Relaxed structures from a DFT study of an N dangling bond (backed by two Si) near the interface of Si2N2O on Si(001)

They can include metastable forms and reference structures, such as a clean host or a free molecule. Learned potentials proposed many of the starting structures, and made any amorphous part.

A reaction's end (H8N50O25Si161), relaxed in r2SCAN:
244
Lattice="11.5491 0 0 0 11.5491 0 -0.0578 0.2343 28.0609" pbc="T T T"
N 11.323 0.229 0.167
O 7.377 7.502 0.151
N 3.499 3.33 0.348
Si 9.489 3.912 0.715
Si 6.539 11.477 0.671
Si 1.375 0.335 0.892
Si 5.094 3.693 0.928
Si 5.891 7.626 0.885
Si 1.352 7.776 0.934
Si 9.7 0.097 0.986
Si 10.47 7.812 1.011
Si 2.073 4.021 1.133
Si 1.894 9.816 2.05
Si 5.81 1.803 2.104
Si 9.62 5.866 2.083
Si 5.954 9.646 2.105
Si 9.522 2.063 2.247
Si 5.585 5.702 2.196
Si 9.752 9.68 2.262
Si 1.669 2.088 2.409
Si 1.922 5.976 2.368
Si 3.894 9.761 3.385
Si 3.804 1.917 3.485
Si 7.644 5.808 3.453
Si 7.621 1.987 3.589
Si 11.473 5.773 3.601
Si 7.78 9.618 3.575
Si 0.089 9.753 3.625
Si 11.357 2.045 3.739
Si 3.825 5.927 3.695
Si 3.826 0.048 4.889
Si 3.832 3.879 4.871
Si 7.67 3.932 4.899
Si 7.682 7.702 4.915
Si 11.534 7.766 4.918
Si 3.865 7.897 4.917
Si 7.696 11.582 4.913
Si 11.509 0.081 5.016
Si 11.475 3.946 5.051
Si 1.924 0.075 6.298
Si 5.756 0.063 6.259
Si 1.928 3.893 6.272
Si 5.742 3.936 6.251
Si 9.541 3.933 6.339
Si 9.604 7.748 6.298
Si 1.924 7.786 6.274
Si 5.768 7.802 6.301
Si 9.576 11.597 6.337
Si 5.762 2.01 7.612
Si 1.941 5.827 7.611
Si 5.736 5.841 7.638
Si 1.923 1.998 7.655
Si 9.581 1.994 7.67
Si 9.588 5.839 7.69
Si 1.9 9.7 7.656
Si 5.763 9.724 7.665
Si 9.577 9.676 7.685
Si -0.018 2 8.998
Si 3.849 2.023 8.996
Si 7.658 2.006 9.017
Si 0.013 5.8 8.981
Si 3.824 5.818 9.014
Si 7.651 5.833 9.028
Si -0.018 9.691 9.02
Si 3.831 9.715 9.021
Si 7.659 9.721 9.055
Si 0.009 7.721 10.32
Si 3.829 7.754 10.332
Si -0.015 0.093 10.365
Si 3.84 0.127 10.368
Si 7.663 0.118 10.41
Si -0.001 3.9 10.398
Si 3.821 3.905 10.417
Si 7.666 3.903 10.414
Si 7.647 7.764 10.359
Si 9.619 7.727 11.634
Si 9.618 0.106 11.729
Si 1.916 0.164 11.725
Si 5.724 7.725 11.71
Si 1.921 7.758 11.693
Si 5.731 0.127 11.775
Si 1.899 3.899 11.814
Si 5.738 3.882 11.791
Si 9.617 3.894 11.763
Si 9.631 9.653 12.945
Si 1.911 9.741 12.954
Si 5.701 9.675 12.989
Si 5.754 5.814 13.116
Si 1.928 5.872 13.114
Si 9.582 5.861 13.058
Si 9.663 1.983 13.178
Si 1.894 1.999 13.261
Si 5.726 2.013 13.255
Si 7.675 9.54 14.205
Si 3.778 9.697 14.34
Si 0.005 9.822 14.278
Si 11.501 5.991 14.389
Si 7.741 1.944 14.525
Si 3.857 5.8 14.508
Si 7.685 5.779 14.469
Si -0.026 2.043 14.693
Si 3.794 1.988 14.707
Si 7.672 11.371 15.584
Si 7.606 7.748 15.736
Si 3.787 7.8 15.72
Si -0.014 7.995 15.668
Si 7.832 3.893 15.904
Si 0.003 4.194 15.853
Si 3.807 11.445 15.907
Si 11.45 11.494 15.935
Si 3.81 4.004 16.086
Si 9.565 8.221 16.909
Si 5.859 10.695 16.884
Si 1.865 7.862 17.079
Si 5.658 8.178 17.067
Si 5.904 3.677 17.217
Si 9.379 11.129 17.156
Si 9.743 4.431 17.332
Si 1.801 4.643 17.331
Si 1.837 11.103 17.253
O 9.301 1.021 17.989
N 1.689 6.303 18.032
N 1.935 9.442 17.973
N 9.12 9.6 18.034
N 6.096 2.205 18.252
H 10.088 3.356 18.285
O 5.319 7.269 18.437
O 1.49 3.505 18.494
Si 9.769 6.598 18.483
N 1.931 0.655 18.603
N 6.312 4.7 18.614
Si 6.173 0.508 18.705
N 8.264 7.175 19.119
Si 1.726 2.2 19.418
Si 5.485 5.966 19.413
Si 8.861 1.47 19.473
Si 6.651 3.273 19.498
Si 8.325 8.882 19.479
N 11.029 7.072 19.65
N 4.867 11.229 19.567
Si 3.326 0.345 19.696
Si 1.113 6.563 19.685
Si 1.695 9.451 19.678
N 7.511 0.491 19.861
O 6.819 9.414 19.867
N 3.373 2.049 19.956
N 8.251 3.029 19.963
N 4.082 5.119 19.96
H 7.925 6.704 19.953
O 0.124 9.675 20.015
N 2.131 7.901 20.338
O 10.131 1.173 20.434
Si 4.116 3.408 20.647
N 2.556 10.624 20.605
Si 10.86 8.448 20.717
Si 5.528 10.036 20.709
O 5.711 3.134 20.834
N 1.331 5.32 20.791
N 0.812 2.484 20.94
O 6.213 6.412 20.857
N 9.266 8.883 20.918
Si 2.997 5.464 21.224
N 4.744 8.609 21.37
Si 7.505 0.343 21.581
Si 10.848 2.061 21.59
Si 8.442 3.273 21.679
O 10.056 3.496 21.788
Si 1.337 3.902 21.78
Si 3.117 8.123 21.789
N 3.056 3.874 21.866
N 6.023 11.159 21.948
Si 6.037 7.588 21.998
H 7.71 4.453 22.118
O -0.008 8.218 22.182
Si 2.441 10.764 22.278
N 8.702 10.984 22.346
N 8.04 1.784 22.485
N 3.107 6.563 22.508
Si 8.628 9.281 22.488
N 7.206 8.46 22.692
O 3.613 11.725 22.745
O 1.079 11.389 22.838
N 2.632 9.239 22.983
Si 5.149 0.318 23.199
N 10.754 1.411 23.209
Si 9.127 0.711 23.406
N 5.16 2.034 23.362
H 6.045 2.516 23.448
N 0.811 4.271 23.441
N 5.344 6.594 23.655
Si 11.092 8.101 23.736
Si 0.802 1.052 23.88
N 2.188 2.103 23.947
O 7.92 6.034 23.902
N 10.531 6.511 23.923
N 9.734 9.138 23.918
Si 3.683 5.944 24.031
H 5.245 7.504 24.129
Si 3.864 2.57 24.288
N 3.493 4.288 24.434
Si 11.317 5.116 24.423
Si 2.221 9.357 24.637
Si 1.877 3.643 24.655
Si 6.553 5.956 24.719
Si 9.22 5.961 24.824
N 0.88 8.237 24.841
N 5.452 11.36 24.79
H 1.846 10.705 24.943
N 8.515 11.572 24.912
N 9.872 4.363 25.011
H 5.611 10.392 25.03
O 6.491 4.432 25.223
Si 9.193 10.032 25.274
O 0.561 0.696 25.448
N 3.167 6.764 25.442
O 3.48 9.261 25.731
N 0.634 5.559 25.893
Si 1.467 7.011 25.898
O 6.455 7.061 25.897
N 4.117 2.045 25.956
Si 5.417 0.947 26.065
O 8.073 9.203 26.139
N 6.853 1.944 26.162
O 8.945 6.707 26.246
N 9.79 1.744 26.325
N 1.627 3.249 26.326
O 10.396 10.49 26.29
Si 8.257 0.978 26.371
Si 9.758 3.438 26.438
Si 10.969 0.471 26.541
Si 6.862 3.603 26.612
Si 7.738 7.721 26.657
Si 3.528 7.937 26.682
Si 2.936 2.428 27.136
Si 0.787 4.428 27.254
N 8.363 3.896 27.351
N 1.963 7.695 27.41
O 5.451 11.627 27.452
O 5.779 4.236 27.589
N 10.781 3.98 27.695
H 10.022 8.199 27.657
O 2.395 1.014 27.782
O 4.704 7.995 27.754
N 8.14 0.285 28.009

A reaction's end (H8N50O25Si161), relaxed in r2SCAN:
244
Lattice="11.5491 0 0 0 11.5491 0 -0.0578 0.2343 28.0609" pbc="T T T"
O 7.356 7.57 0.071
N 11.318 0.212 0.176
N 3.494 3.318 0.347
Si 9.482 3.914 0.721
Si 6.531 11.494 0.695
Si 1.375 0.322 0.901
Si 5.093 3.698 0.902
Si 5.88 7.66 0.867
Si 1.366 7.767 0.9
Si 9.693 0.088 0.997
Si 10.474 7.815 0.995
Si 2.071 4.015 1.13
Si 1.895 9.802 2.043
Si 5.814 1.824 2.108
Si 9.618 5.873 2.079
Si 5.957 9.657 2.119
Si 9.519 2.062 2.248
Si 5.589 5.716 2.164
Si 9.755 9.671 2.269
Si 1.667 2.084 2.409
Si 1.92 5.976 2.355
Si 7.64 5.82 3.443
Si 3.89 9.76 3.387
Si 3.804 1.921 3.482
Si 7.623 1.994 3.594
Si 11.474 5.778 3.595
Si 7.784 9.618 3.583
Si 0.094 9.748 3.625
Si 11.356 2.044 3.739
Si 3.829 5.935 3.675
Si 3.827 0.052 4.887
Si 3.835 3.888 4.861
Si 7.669 3.943 4.896
Si 7.679 7.703 4.919
Si 11.533 7.764 4.92
Si 3.866 7.895 4.915
Si 7.696 11.586 4.915
Si 11.51 0.08 5.014
Si 11.473 3.95 5.045
Si 5.741 3.941 6.248
Si 1.925 0.077 6.297
Si 5.755 0.065 6.259
Si 1.928 3.9 6.264
Si 9.54 3.941 6.336
Si 9.603 7.749 6.3
Si 1.925 7.785 6.273
Si 5.765 7.803 6.303
Si 9.577 11.599 6.337
Si 1.923 2.003 7.65
Si 5.761 2.014 7.61
Si 1.94 5.828 7.612
Si 5.734 5.843 7.639
Si 9.58 2 7.666
Si 9.587 5.842 7.692
Si 1.899 9.701 7.655
Si 5.761 9.726 7.666
Si 9.576 9.678 7.685
Si -0.019 2.005 8.995
Si 3.847 2.027 8.994
Si 7.657 2.01 9.015
Si 0.012 5.802 8.983
Si 3.822 5.819 9.015
Si 7.65 5.836 9.03
Si -0.019 9.693 9.02
Si 3.829 9.717 9.022
Si 7.658 9.723 9.056
Si 0.007 7.724 10.322
Si 3.826 7.756 10.333
Si -0.016 0.097 10.362
Si 3.838 0.13 10.367
Si 7.662 0.122 10.409
Si -0.003 3.902 10.399
Si 3.819 3.907 10.418
Si 7.664 3.905 10.415
Si 7.646 7.766 10.361
Si 9.617 7.73 11.637
Si 9.617 0.109 11.728
Si 1.913 0.167 11.723
Si 5.722 7.727 11.71
Si 1.919 7.761 11.694
Si 5.729 0.131 11.774
Si 1.896 3.901 11.816
Si 5.736 3.884 11.792
Si 9.616 3.897 11.766
Si 9.629 9.657 12.947
Si 1.908 9.745 12.953
Si 5.698 9.678 12.987
Si 5.752 5.816 13.118
Si 1.925 5.874 13.116
Si 9.579 5.863 13.063
Si 9.661 1.985 13.181
Si 1.891 2.001 13.262
Si 5.724 2.015 13.256
Si 7.671 9.543 14.205
Si 3.775 9.7 14.338
Si 0.004 9.826 14.281
Si 11.499 5.996 14.393
Si 7.737 1.946 14.529
Si 3.855 5.803 14.509
Si 7.681 5.778 14.473
Si -0.028 2.045 14.695
Si 3.792 1.99 14.707
Si 7.665 11.372 15.587
Si 3.783 7.805 15.717
Si 7.601 7.751 15.735
Si -0.015 8 15.673
Si 7.824 3.893 15.912
Si 0.002 4.196 15.856
Si 3.806 11.446 15.907
Si 11.448 11.496 15.941
Si 3.808 4.006 16.086
Si 9.559 8.221 16.909
Si 5.854 10.693 16.89
Si 1.865 7.868 17.085
Si 5.652 8.176 17.066
Si 5.895 3.675 17.229
Si 9.373 11.126 17.157
Si 9.74 4.43 17.333
Si 1.802 4.648 17.331
Si 1.84 11.105 17.257
O 9.293 1.017 17.989
N 1.69 6.307 18.031
N 1.937 9.449 17.98
N 9.111 9.598 18.033
N 6.084 2.196 18.261
H 10.09 3.352 18.284
O 5.309 7.261 18.423
O 1.499 3.502 18.489
Si 9.766 6.596 18.483
N 1.942 0.657 18.605
N 6.298 4.697 18.624
Si 6.162 0.495 18.72
N 8.259 7.172 19.105
Si 1.735 2.202 19.418
Si 5.494 5.982 19.436
Si 8.853 1.467 19.473
Si 6.639 3.27 19.504
Si 8.309 8.873 19.476
N 11.028 7.077 19.644
N 4.87 11.212 19.594
Si 3.336 0.346 19.706
Si 1.115 6.568 19.686
Si 1.695 9.46 19.688
N 7.507 0.485 19.864
H 7.888 6.707 19.931
O 6.812 9.41 19.876
N 3.378 2.051 19.968
N 8.245 3.027 19.953
N 4.089 5.128 19.984
O 0.121 9.687 20.015
N 2.124 7.908 20.336
O 10.126 1.174 20.434
N 2.555 10.639 20.621
Si 4.117 3.419 20.657
Si 10.854 8.455 20.705
Si 5.523 9.991 20.746
O 5.71 3.123 20.849
N 1.33 5.314 20.781
O 6.239 6.461 20.834
N 0.812 2.486 20.933
N 9.257 8.881 20.911
Si 2.994 5.471 21.241
N 4.732 8.587 21.426
Si 7.491 0.336 21.579
Si 10.848 2.072 21.577
Si 8.437 3.282 21.664
O 10.051 3.502 21.778
Si 1.337 3.903 21.777
Si 3.1 8.114 21.803
N 3.053 3.873 21.877
N 6.016 11.151 21.969
H 7.7 4.456 22.106
Si 5.978 7.496 22.135
O -0.013 8.221 22.169
Si 2.433 10.76 22.293
N 8.689 10.974 22.354
N 8.035 1.786 22.468
N 3.036 6.569 22.524
Si 8.588 9.259 22.469
N 7.186 8.442 22.721
O 1.071 11.412 22.824
O 3.616 11.65 22.871
N 2.571 9.229 22.977
N 10.748 1.425 23.203
Si 5.165 0.27 23.254
H 6.031 2.526 23.346
Si 9.129 0.732 23.37
N 5.181 1.985 23.416
N 0.799 4.248 23.439
N 5.369 6.335 23.447
Si 11.113 8.082 23.721
Si 0.798 1.063 23.877
O 7.939 6.037 23.872
N 10.544 6.502 23.906
N 9.747 9.126 23.909
N 2.186 2.097 23.965
Si 3.775 5.95 23.98
Si 3.868 2.575 24.296
N 3.489 4.285 24.449
Si 11.321 5.107 24.419
Si 6.505 5.906 24.572
Si 2.193 9.344 24.626
Si 1.883 3.651 24.66
Si 9.218 5.978 24.793
N 0.874 8.214 24.85
H 1.795 10.684 24.938
N 5.473 11.266 24.87
N 8.529 11.598 24.899
N 9.865 4.386 25.029
O 6.545 4.406 25.19
Si 9.262 10.095 25.185
H 4.925 10.451 25.152
O 0.519 0.657 25.434
N 3.207 6.769 25.409
H 7.053 9.689 25.566
O 3.465 9.29 25.719
O 6.39 6.992 25.813
N 0.659 5.538 25.879
Si 1.512 6.98 25.872
O 7.855 9.251 25.948
N 4.106 2.025 25.967
Si 5.412 0.945 26.086
N 6.849 1.932 26.164
O 8.95 6.841 26.173
N 9.787 1.753 26.346
N 1.609 3.222 26.332
O 10.342 10.472 26.332
Si 8.257 0.99 26.385
Si 9.751 3.454 26.446
Si 10.959 0.476 26.559
Si 6.861 3.608 26.584
Si 7.624 7.65 26.58
Si 3.553 7.936 26.637
Si 2.924 2.414 27.138
Si 0.788 4.417 27.252
N 8.352 3.906 27.355
N 1.995 7.677 27.387
O 5.428 11.643 27.489
O 5.762 4.23 27.552
N 10.775 3.997 27.7
O 4.727 8.055 27.713
H 9.991 8.225 27.653
O 2.387 0.996 27.786
N 8.133 0.267 28.007

A reaction's end (H8N50O25Si161), relaxed in r2SCAN:
244
Lattice="11.5491 0 0 0 11.5491 0 -0.0578 0.2343 28.0609" pbc="T T T"
O 7.356 7.474 0.104
N 11.325 0.23 0.17
N 3.5 3.332 0.36
Si 9.491 3.91 0.718
Si 6.537 11.483 0.673
Si 1.381 0.332 0.894
Si 5.1 3.698 0.921
Si 5.892 7.629 0.866
Si 1.364 7.767 0.908
Si 9.699 0.097 0.985
Si 10.476 7.806 0.99
Si 2.073 4.022 1.14
Si 1.898 9.807 2.039
Si 5.815 1.809 2.104
Si 9.622 5.869 2.078
Si 5.962 9.643 2.098
Si 9.525 2.062 2.249
Si 5.585 5.708 2.186
Si 9.757 9.673 2.251
Si 1.671 2.085 2.412
Si 1.921 5.98 2.365
Si 7.644 5.813 3.445
Si 3.898 9.756 3.377
Si 3.807 1.916 3.483
Si 7.624 1.988 3.59
Si 11.473 5.774 3.598
Si 7.786 9.617 3.569
Si 0.092 9.747 3.616
Si 11.359 2.042 3.741
Si 3.826 5.927 3.69
Si 3.829 0.045 4.883
Si 3.833 3.88 4.868
Si 7.671 3.936 4.896
Si 7.682 7.703 4.912
Si 11.533 7.765 4.916
Si 3.866 7.895 4.914
Si 7.698 11.58 4.909
Si 11.511 0.075 5.011
Si 11.476 3.946 5.048
Si 5.743 3.937 6.249
Si 1.926 0.071 6.294
Si 5.757 0.06 6.255
Si 1.928 3.894 6.27
Si 9.541 3.935 6.337
Si 9.604 7.748 6.297
Si 1.924 7.785 6.271
Si 5.769 7.802 6.299
Si 9.578 11.595 6.334
Si 5.762 2.009 7.608
Si 1.94 5.826 7.611
Si 5.735 5.841 7.637
Si 1.923 1.996 7.651
Si 9.581 1.994 7.666
Si 9.587 5.839 7.69
Si 1.899 9.698 7.655
Si 5.763 9.724 7.663
Si 9.576 9.675 7.684
Si -0.019 2 8.995
Si 3.848 2.022 8.993
Si 7.657 2.006 9.014
Si 0.012 5.8 8.982
Si 3.823 5.817 9.014
Si 7.65 5.833 9.028
Si -0.019 9.69 9.02
Si 3.83 9.714 9.02
Si 7.658 9.72 9.055
Si 0.006 7.721 10.322
Si 3.826 7.754 10.333
Si -0.017 0.093 10.363
Si 3.838 0.126 10.366
Si 7.661 0.118 10.408
Si -0.004 3.899 10.398
Si 3.819 3.904 10.417
Si 7.663 3.902 10.413
Si 7.645 7.764 10.359
Si 9.615 7.728 11.636
Si 9.616 0.106 11.728
Si 1.914 0.164 11.723
Si 5.722 7.725 11.71
Si 1.919 7.759 11.694
Si 5.729 0.127 11.774
Si 1.896 3.898 11.815
Si 5.736 3.881 11.793
Si 9.614 3.893 11.763
Si 9.627 9.655 12.947
Si 1.907 9.742 12.954
Si 5.697 9.676 12.988
Si 5.749 5.814 13.118
Si 1.924 5.872 13.116
Si 9.577 5.859 13.059
Si 9.658 1.981 13.179
Si 1.891 1.997 13.262
Si 5.723 2.01 13.257
Si 7.67 9.542 14.206
Si 3.774 9.699 14.34
Si 0.002 9.825 14.28
Si 11.495 5.991 14.39
Si 7.736 1.939 14.53
Si 3.853 5.801 14.511
Si 7.68 5.776 14.472
Si -0.031 2.04 14.692
Si 3.791 1.987 14.71
Si 7.662 11.367 15.595
Si 7.601 7.749 15.735
Si 3.779 7.805 15.721
Si -0.019 7.997 15.668
Si 7.824 3.888 15.907
Si 0.003 4.19 15.851
Si 3.799 11.443 15.911
Si 11.44 11.494 15.941
Si 3.808 4.004 16.089
Si 9.56 8.221 16.91
Si 5.848 10.693 16.896
Si 1.857 7.868 17.083
Si 5.652 8.178 17.064
Si 5.899 3.672 17.228
Si 9.368 11.119 17.169
Si 9.741 4.418 17.325
Si 1.8 4.646 17.328
Si 1.828 11.108 17.257
O 9.29 1.01 18.002
N 1.69 6.306 18.03
N 1.907 9.448 17.981
N 9.105 9.59 18.055
N 6.088 2.196 18.264
H 10.082 3.349 18.287
O 5.32 7.27 18.434
O 1.492 3.509 18.493
Si 9.772 6.581 18.465
N 1.932 0.663 18.603
N 6.31 4.696 18.626
Si 6.158 0.498 18.726
N 8.262 7.153 19.093
Si 1.728 2.208 19.42
Si 5.504 5.979 19.426
Si 8.854 1.461 19.486
Si 6.645 3.266 19.507
Si 8.301 8.848 19.48
N 11.022 7.046 19.647
N 4.859 11.214 19.605
Si 3.318 0.345 19.71
Si 1.117 6.557 19.684
Si 1.656 9.456 19.685
N 7.502 0.479 19.874
H 7.918 6.672 19.919
O 6.817 9.386 19.931
N 3.374 2.054 19.962
N 8.245 3.019 19.969
N 4.109 5.138 19.999
O 0.077 9.657 20.028
N 2.107 7.912 20.341
O 10.127 1.168 20.445
N 2.519 10.631 20.605
Si 4.119 3.413 20.664
Si 10.847 8.403 20.723
Si 5.513 10.011 20.748
O 5.712 3.122 20.846
N 1.339 5.313 20.785
O 6.272 6.474 20.834
N 0.81 2.487 20.939
N 9.228 8.787 20.946
Si 2.999 5.473 21.245
N 4.728 8.59 21.434
Si 7.495 0.337 21.591
Si 10.848 2.067 21.592
Si 8.435 3.268 21.685
O 10.047 3.496 21.788
Si 1.34 3.901 21.786
Si 3.076 8.13 21.809
N 3.058 3.877 21.877
N 6.028 11.135 21.988
H 7.694 4.441 22.127
Si 5.909 7.452 22.11
O -0.021 8.198 22.188
Si 2.419 10.78 22.279
N 8.715 10.979 22.338
N 8.038 1.772 22.489
N 3.052 6.582 22.52
Si 8.684 9.295 22.485
N 7.166 8.48 22.749
O 3.611 11.733 22.715
O 1.071 11.422 22.843
N 2.593 9.261 22.989
Si 5.131 0.324 23.217
N 10.751 1.423 23.216
Si 9.136 0.717 23.41
N 5.169 2.036 23.384
H 6.048 2.534 23.418
N 0.804 4.259 23.437
N 5.379 6.387 23.468
H 6.78 8.824 23.63
Si 11.098 8.075 23.748
Si 0.811 1.083 23.892
O 7.944 6.063 23.865
N 10.53 6.499 23.936
N 9.733 9.126 23.918
N 2.199 2.122 23.961
Si 3.773 5.974 23.994
Si 3.873 2.606 24.302
N 3.493 4.314 24.444
Si 11.314 5.101 24.423
Si 6.524 5.966 24.614
Si 2.195 9.362 24.645
Si 1.887 3.675 24.671
Si 9.207 5.943 24.822
N 0.878 8.219 24.848
N 5.398 11.352 24.814
N 8.517 11.566 24.905
N 9.869 4.352 25.014
H 1.785 10.7 24.951
H 5.207 10.405 25.118
O 6.546 4.463 25.223
Si 9.203 10.035 25.283
N 3.207 6.786 25.412
O 0.563 0.714 25.455
O 3.456 9.299 25.74
O 6.432 7.107 25.781
N 0.666 5.535 25.874
Si 1.51 6.985 25.877
N 4.123 2.073 25.971
Si 5.411 0.967 26.071
N 6.856 1.95 26.144
O 8.073 9.19 26.111
O 8.916 6.685 26.241
N 9.788 1.738 26.324
N 1.628 3.24 26.338
O 10.409 10.49 26.286
Si 8.252 0.979 26.369
Si 9.756 3.433 26.444
Si 10.973 0.478 26.545
Si 6.869 3.619 26.598
Si 7.698 7.703 26.606
Si 3.55 7.945 26.652
Si 2.938 2.432 27.146
Si 0.792 4.421 27.258
N 8.364 3.882 27.364
N 1.988 7.673 27.393
O 5.442 11.649 27.459
O 5.777 4.235 27.577
H 10.018 8.184 27.638
N 10.783 3.983 27.695
O 4.715 8.025 27.734
O 2.405 1.012 27.789
N 8.138 0.285 28.005

A reaction's end (H8N50O25Si161), relaxed in r2SCAN:
244
Lattice="11.5491 0 0 0 11.5491 0 -0.0578 0.2343 28.0609" pbc="T T T"
O 7.377 7.457 0.135
N 11.329 0.225 0.168
N 3.507 3.325 0.343
Si 9.5 3.907 0.72
Si 6.541 11.481 0.657
Si 1.381 0.33 0.89
Si 5.101 3.695 0.905
Si 5.887 7.611 0.874
Si 1.347 7.763 0.924
Si 9.705 0.095 0.982
Si 10.463 7.808 1.02
Si 2.081 4.013 1.13
Si 1.884 9.807 2.043
Si 5.817 1.807 2.09
Si 9.617 5.859 2.089
Si 5.932 9.648 2.077
Si 9.529 2.058 2.247
Si 5.571 5.695 2.192
Si 9.748 9.68 2.264
Si 1.674 2.082 2.407
Si 1.911 5.966 2.365
Si 7.637 5.81 3.45
Si 3.881 9.75 3.379
Si 3.809 1.915 3.476
Si 7.623 1.984 3.582
Si 11.468 5.769 3.606
Si 7.764 9.605 3.558
Si 0.084 9.745 3.626
Si 11.362 2.04 3.739
Si 3.812 5.926 3.695
Si 3.825 0.045 4.88
Si 3.829 3.874 4.868
Si 7.662 3.928 4.895
Si 7.673 7.7 4.914
Si 11.529 7.761 4.922
Si 3.861 7.893 4.918
Si 7.684 11.574 4.9
Si 11.507 0.076 5.014
Si 11.47 3.94 5.052
Si 1.923 0.07 6.294
Si 5.751 0.058 6.255
Si 1.924 3.891 6.271
Si 5.737 3.934 6.25
Si 9.534 3.932 6.336
Si 9.597 7.746 6.298
Si 1.919 7.783 6.276
Si 5.762 7.799 6.303
Si 9.567 11.589 6.327
Si 5.756 2.006 7.61
Si 1.937 5.823 7.613
Si 5.731 5.838 7.639
Si 1.919 1.994 7.653
Si 9.572 1.989 7.663
Si 9.581 5.836 7.689
Si 1.896 9.699 7.657
Si 5.758 9.723 7.665
Si 9.571 9.674 7.684
Si 3.843 2.021 8.996
Si 7.652 2.004 9.015
Si 11.523 1.997 8.993
Si 0.007 5.799 8.98
Si 3.819 5.816 9.016
Si 7.646 5.832 9.03
Si 3.826 9.714 9.023
Si 11.525 9.691 9.019
Si 7.654 9.72 9.056
Si 0.002 7.721 10.32
Si 3.824 7.753 10.334
Si -0.021 0.093 10.364
Si 3.834 0.126 10.37
Si 7.657 0.118 10.411
Si -0.009 3.897 10.396
Si 3.816 3.903 10.418
Si 7.66 3.901 10.415
Si 7.642 7.763 10.36
Si 9.613 7.728 11.636
Si 9.612 0.106 11.731
Si 1.909 0.164 11.725
Si 5.719 7.724 11.712
Si 1.915 7.758 11.694
Si 5.726 0.128 11.777
Si 1.891 3.898 11.814
Si 5.733 3.881 11.794
Si 9.611 3.894 11.764
Si 9.625 9.654 12.949
Si 1.904 9.741 12.955
Si 5.696 9.676 12.99
Si 5.748 5.814 13.119
Si 1.921 5.871 13.116
Si 9.575 5.861 13.061
Si 9.657 1.984 13.181
Si 1.888 1.999 13.264
Si 5.721 2.013 13.259
Si 7.669 9.543 14.209
Si 3.772 9.699 14.34
Si 0 9.824 14.282
Si 11.494 5.993 14.392
Si 7.734 1.945 14.531
Si 3.851 5.802 14.511
Si 7.679 5.779 14.474
Si 3.788 1.99 14.71
Si 11.517 2.044 14.696
Si 7.664 11.373 15.591
Si 3.78 7.804 15.721
Si 7.599 7.751 15.739
Si -0.022 7.997 15.672
Si 7.823 3.894 15.911
Si -0.002 4.196 15.856
Si 3.803 11.446 15.908
Si 11.444 11.495 15.94
Si 3.806 4.007 16.091
Si 9.557 8.22 16.916
Si 5.852 10.697 16.895
Si 1.859 7.868 17.083
Si 5.651 8.179 17.07
Si 5.896 3.681 17.232
Si 9.373 11.127 17.163
Si 9.737 4.431 17.334
Si 1.797 4.651 17.334
Si 1.835 11.107 17.256
O 9.3 1.021 17.992
N 1.684 6.309 18.033
N 1.925 9.448 17.974
N 9.111 9.598 18.038
N 6.092 2.204 18.262
H 10.084 3.35 18.282
O 5.309 7.267 18.429
O 1.488 3.507 18.491
Si 9.762 6.595 18.489
N 1.937 0.662 18.599
N 6.304 4.705 18.626
Si 6.165 0.503 18.723
N 8.255 7.171 19.113
Si 1.731 2.205 19.416
Si 5.492 5.985 19.439
Si 8.858 1.471 19.477
Si 6.646 3.277 19.506
Si 8.31 8.874 19.486
N 4.865 11.219 19.589
Si 3.329 0.349 19.704
Si 1.111 6.569 19.69
N 11.023 7.071 19.651
Si 1.681 9.457 19.682
N 7.513 0.489 19.865
H 7.894 6.708 19.945
O 6.81 9.415 19.866
N 3.375 2.057 19.96
N 8.249 3.031 19.965
N 4.086 5.13 19.974
O 0.108 9.678 20.013
N 2.119 7.912 20.341
O 10.13 1.178 20.438
N 2.539 10.635 20.604
Si 4.118 3.421 20.653
Si 10.848 8.449 20.715
Si 5.526 10.004 20.737
O 5.712 3.133 20.843
N 1.333 5.318 20.786
N 0.814 2.486 20.938
O 6.22 6.458 20.852
N 9.252 8.873 20.923
Si 2.998 5.478 21.237
N 4.729 8.602 21.415
Si 7.507 0.334 21.583
Si 10.85 2.069 21.589
Si 8.441 3.271 21.68
O 10.054 3.501 21.789
Si 1.346 3.903 21.775
Si 3.1 8.133 21.804
N 3.061 3.882 21.877
N 6.026 11.156 21.954
H 7.705 4.448 22.128
Si 5.976 7.526 22.127
O -0.014 8.215 22.178
Si 2.433 10.778 22.276
N 8.703 10.973 22.353
N 8.042 1.779 22.484
N 3.056 6.582 22.518
Si 8.596 9.263 22.491
N 7.183 8.454 22.713
O 3.614 11.731 22.74
O 1.077 11.419 22.831
N 2.599 9.258 22.992
Si 5.149 0.323 23.194
N 10.753 1.422 23.213
Si 9.132 0.71 23.397
N 5.168 2.038 23.37
H 6.052 2.527 23.41
N 0.815 4.252 23.433
N 5.372 6.38 23.498
Si 11.094 8.093 23.73
Si 0.809 1.077 23.878
O 7.966 6.089 23.903
N 10.553 6.497 23.924
N 9.733 9.123 23.919
N 2.201 2.113 23.956
Si 3.765 5.967 23.985
Si 3.874 2.596 24.285
Si 11.334 5.098 24.411
N 3.494 4.309 24.456
Si 6.534 5.882 24.544
Si 2.184 9.376 24.637
Si 1.892 3.66 24.662
Si 9.249 5.943 24.82
N 5.453 11.359 24.785
N 0.87 8.228 24.851
H 1.765 10.71 24.939
N 8.526 11.573 24.914
N 9.885 4.351 25.012
H 5.61 10.387 25.008
O 6.559 4.427 25.217
Si 9.221 10.042 25.258
O 0.563 0.724 25.449
N 3.198 6.797 25.407
O 3.417 9.329 25.777
N 0.665 5.535 25.878
Si 1.491 6.989 25.867
O 6.527 7.026 25.869
N 4.127 2.049 25.957
Si 5.419 0.946 26.055
N 6.859 1.942 26.175
O 8.108 9.203 26.151
N 9.793 1.743 26.342
N 1.629 3.232 26.333
O 8.989 6.673 26.258
O 10.418 10.491 26.284
Si 8.262 0.974 26.371
Si 9.767 3.435 26.444
H 5.708 7.165 26.421
Si 10.979 0.477 26.54
Si 6.879 3.602 26.611
Si 3.493 7.963 26.641
Si 7.87 7.732 26.693
Si 2.942 2.417 27.13
Si 0.8 4.417 27.252
N 8.372 3.894 27.363
N 1.976 7.665 27.41
O 5.455 11.619 27.441
O 5.786 4.269 27.566
O 4.825 7.866 27.563
N 10.79 3.989 27.697
H 9.982 8.213 27.673
O 2.409 1.003 27.788
N 8.145 0.273 28.008
